Relaxed point defects in RbGaS2 (C2/c)

Each is one defect in a periodic cell, named by the atoms that it adds and removes. Nearby atoms may have rearranged, and its site needn't be the most stable one. Unless it was free, the lattice is the bulk crystal's, which may come from another functional.

P in place of one S atom (Ga16PRb16S31, charge -1), loosely relaxed in r2SCAN:
64
Lattice="0 -10.5368 0 -10.5371 0 0.011 2.6233 0 -15.2837" pbc="T T T"
P -5.931 -9.885 -14.183
S 1.952 -7.231 -14.103
S -3.271 -2.001 -14.098
S -0.667 -4.611 -14.03
Rb -0.669 -9.891 -13.634
Rb -3.386 -7.325 -13.643
Rb -5.935 -4.62 -13.628
Rb 2.046 -1.895 -13.649
Ga -7.207 -8.609 -12.782
Ga -4.652 -0.629 -12.785
Ga 0.674 -5.958 -12.715
Ga -2.005 -3.28 -12.703
S -8.57 -9.899 -11.421
S -3.295 -9.874 -11.419
S -5.919 -7.247 -11.414
S -0.716 -7.239 -11.449
S -3.284 -4.678 -11.442
S 1.954 -4.568 -11.443
S -5.946 -1.987 -11.425
S -0.609 -2.001 -11.437
Ga 0.667 -8.542 -10.2
Ga -7.28 -5.951 -10.185
Ga -4.579 -3.284 -10.199
Ga -1.998 -0.703 -10.192
Rb -5.934 -9.886 -9.279
Rb -3.299 -7.254 -9.278
Rb -0.664 -4.621 -9.251
Rb -8.548 -1.967 -9.273
S -0.662 -9.887 -8.853
S -5.924 -4.611 -8.851
S -8.606 -7.219 -8.775
S -3.262 -2.024 -8.775
S -4.617 -8.547 -6.468
S 0.656 -3.274 -6.475
S -1.981 -5.918 -6.406
S -7.255 -0.645 -6.399
Rb 0.651 -8.566 -6.037
Rb -7.238 -5.919 -6.046
Rb -4.622 -3.293 -6.032
Rb -1.972 -0.651 -6.048
Ga -5.912 -9.845 -5.071
Ga -3.315 -7.251 -5.073
Ga -0.64 -4.576 -5.081
Ga -8.586 -1.981 -5.063
S -1.936 -8.558 -3.833
S -7.283 -8.543 -3.821
S -9.872 -5.957 -3.831
S -4.613 -5.872 -3.825
S -7.204 -3.29 -3.829
S -2.021 -3.281 -3.834
S -4.602 -0.687 -3.836
S 0.65 -0.607 -3.825
Ga -3.312 -9.848 -2.57
Ga -5.907 -7.248 -2.562
Ga -8.583 -4.578 -2.567
Ga -0.644 -1.985 -2.57
Rb -9.891 -8.539 -1.599
Rb -1.978 -5.916 -1.587
Rb -4.601 -3.292 -1.585
Rb -7.219 -0.677 -1.605
S -4.592 -8.538 -1.182
S -7.233 -5.898 -1.239
S -9.895 -3.302 -1.177
S -1.993 -0.663 -1.244

P in place of one S atom (Ga16PRb16S31, charge +1), loosely relaxed in r2SCAN:
64
Lattice="0 -10.5368 0 -10.5371 0 0.011 2.6233 0 -15.2837" pbc="T T T"
S 2.013 -6.935 -14.201
S -3.359 -1.957 -14.051
S -0.738 -4.623 -14.023
P -6.507 -10.207 -13.76
Rb 1.757 -2.283 -13.802
Rb -0.646 -9.941 -13.729
Rb -3.23 -7.164 -13.68
Rb -5.845 -4.472 -13.686
Ga -7.144 -8.153 -12.928
Ga 0.687 -5.839 -12.705
Ga -2.031 -3.24 -12.688
Ga -4.684 -0.704 -12.609
S -8.074 -10.118 -12.153
S -0.626 -7.323 -11.535
S -5.812 -7.122 -11.49
S -0.609 -1.948 -11.47
S -3.312 -9.821 -11.44
S -3.233 -4.661 -11.401
S 1.921 -4.543 -11.332
S -5.949 -2.076 -11.316
Ga -7.196 -5.886 -10.198
Ga -2.019 -0.69 -10.236
Ga -4.532 -3.319 -10.113
Ga 0.528 -8.343 -9.984
Rb -5.908 -9.91 -9.257
Rb -3.294 -7.24 -9.21
Rb -0.721 -4.522 -9.18
Rb -8.541 -1.932 -9.23
S -0.521 -9.963 -8.903
S -8.37 -7.409 -8.845
S -5.863 -4.68 -8.787
S -3.231 -1.97 -8.769
S -4.623 -8.56 -6.465
S 0.675 -3.294 -6.469
S -1.967 -5.945 -6.401
S -7.26 -0.648 -6.398
Rb 0.654 -8.562 -5.963
Rb -7.261 -5.91 -5.98
Rb -4.635 -3.271 -5.983
Rb -1.989 -0.622 -5.99
Ga -5.926 -9.849 -5.064
Ga -3.334 -7.257 -5.069
Ga -0.641 -4.577 -5.076
Ga -8.583 -1.986 -5.056
S -2.029 -3.269 -3.851
S -7.3 -8.554 -3.803
S -1.969 -8.554 -3.802
S 0.644 -5.966 -3.822
S -4.641 -5.878 -3.825
S -7.218 -3.288 -3.793
S -4.638 -0.688 -3.806
S 0.646 -0.607 -3.828
Ga -3.342 -9.858 -2.556
Ga -5.923 -7.255 -2.558
Ga -8.597 -4.597 -2.556
Ga -0.653 -1.984 -2.584
Rb -2.03 -5.872 -1.688
Rb -9.945 -8.564 -1.625
Rb -4.637 -3.267 -1.624
Rb -7.31 -0.66 -1.591
S -4.639 -8.558 -1.154
S -7.268 -5.941 -1.212
S -9.898 -3.29 -1.187
S -1.996 -0.668 -1.243

P in place of one S atom (Ga16PRb16S31, charge +3), loosely relaxed in r2SCAN:
64
Lattice="0 -10.5368 0 -10.5371 0 0.011 2.6233 0 -15.2837" pbc="T T T"
S 1.862 -6.966 -14.23
S -3.327 -2.045 -14.092
S -0.758 -4.647 -14.013
Rb -0.702 -9.939 -13.77
Rb 1.7 -2.389 -13.83
Rb -3.196 -7.106 -13.721
Rb -5.824 -4.482 -13.73
P -6.35 -10.075 -13.607
Ga -7.241 -7.983 -12.947
Ga 0.603 -5.858 -12.65
Ga -2.005 -3.28 -12.665
Ga -4.572 -0.945 -12.584
S -7.85 -10.146 -12.204
S -3.388 -9.856 -11.543
S -0.691 -7.362 -11.511
S -5.838 -7.087 -11.54
S -0.614 -1.911 -11.484
S -3.233 -4.678 -11.385
S -5.994 -2.145 -11.353
S 1.85 -4.572 -11.295
Ga -2.06 -0.686 -10.253
Ga -7.247 -5.903 -10.186
Ga -4.558 -3.362 -10.109
Ga 0.429 -8.303 -9.902
Rb -5.819 -9.991 -9.171
Rb -3.345 -7.215 -9.181
Rb -8.554 -1.937 -9.168
Rb -0.801 -4.432 -9.118
S -0.627 -9.957 -8.89
S -8.318 -7.539 -8.891
S -5.895 -4.703 -8.795
S -3.291 -1.949 -8.799
S -4.602 -8.56 -6.465
S 0.676 -3.278 -6.452
S -1.971 -5.919 -6.384
S -7.224 -0.659 -6.383
Rb 0.649 -8.539 -5.973
Rb -7.293 -5.914 -6.007
Rb -4.619 -3.27 -5.987
Rb -1.99 -0.624 -5.998
Ga -5.899 -9.841 -5.066
Ga -3.33 -7.251 -5.07
Ga -0.635 -4.562 -5.065
Ga -8.567 -1.978 -5.054
S -7.29 -8.546 -3.824
S -1.953 -8.546 -3.81
S -4.653 -5.87 -3.845
S 0.651 -5.935 -3.795
S -7.189 -3.286 -3.808
S -2.006 -3.247 -3.817
S -4.604 -0.68 -3.793
S -9.869 -0.579 -3.826
Ga -5.919 -7.249 -2.562
Ga -0.613 -1.955 -2.576
Ga -3.316 -9.835 -2.536
Ga -8.566 -4.57 -2.548
Rb -9.908 -8.516 -1.676
Rb -2.061 -5.876 -1.721
Rb -4.626 -3.302 -1.648
Rb -7.228 -0.632 -1.645
S -4.635 -8.547 -1.159
S -7.265 -5.939 -1.218
S -9.828 -3.22 -1.17
S -1.924 -0.616 -1.226

P in place of one S atom (Ga16PRb16S31, charge +2, atomic moments summing to 0.5 μB), relaxed in r2SCAN:
64
Lattice="0 -10.5368 0 -10.5371 0 0.011 2.6233 0 -15.2837" pbc="T T T"
S 1.895 -6.944 -14.225
S -3.333 -2.021 -14.081
S -0.761 -4.642 -14.007
Rb -0.68 -9.941 -13.767
Rb 1.708 -2.367 -13.838
Rb -3.203 -7.123 -13.724
Rb -5.827 -4.475 -13.743
P -6.37 -10.096 -13.641
Ga -7.246 -8.025 -12.932
Ga 0.62 -5.851 -12.656
Ga -2.012 -3.263 -12.662
Ga -4.586 -0.885 -12.582
S -7.904 -10.148 -12.216
S -3.358 -9.849 -11.5
S -0.674 -7.355 -11.51
S -5.84 -7.087 -11.541
S -0.61 -1.918 -11.473
S -3.238 -4.672 -11.389
S -5.985 -2.134 -11.354
S 1.855 -4.569 -11.284
Ga -7.237 -5.905 -10.184
Ga -2.043 -0.68 -10.239
Ga -4.557 -3.352 -10.107
Ga 0.439 -8.306 -9.9
Rb -5.838 -9.986 -9.189
Rb -3.354 -7.214 -9.178
Rb -8.545 -1.936 -9.169
Rb -0.802 -4.432 -9.116
S -0.591 -9.965 -8.874
S -8.323 -7.524 -8.875
S -5.894 -4.695 -8.79
S -3.281 -1.951 -8.787
S -4.609 -8.558 -6.462
S 0.675 -3.285 -6.451
S -1.972 -5.934 -6.403
S -7.232 -0.651 -6.396
Rb 0.656 -8.545 -5.951
Rb -7.28 -5.92 -5.977
Rb -4.622 -3.268 -5.972
Rb -1.993 -0.622 -5.973
Ga -5.908 -9.846 -5.059
Ga -3.328 -7.252 -5.066
Ga -0.642 -4.576 -5.069
Ga -8.569 -1.974 -5.056
S -7.293 -8.553 -3.814
S -1.95 -8.542 -3.808
S -4.642 -5.869 -3.838
S 0.65 -5.945 -3.807
S -7.198 -3.285 -3.81
S -2.008 -3.256 -3.83
S -4.615 -0.686 -3.8
S -9.876 -0.59 -3.824
Ga -3.318 -9.845 -2.561
Ga -5.92 -7.249 -2.574
Ga -8.572 -4.58 -2.562
Ga -0.629 -1.962 -2.583
Rb -9.912 -8.53 -1.68
Rb -2.042 -5.873 -1.735
Rb -4.621 -3.291 -1.663
Rb -7.252 -0.65 -1.662
S -4.631 -8.549 -1.169
S -7.258 -5.937 -1.216
S -9.838 -3.236 -1.186
S -1.944 -0.622 -1.229
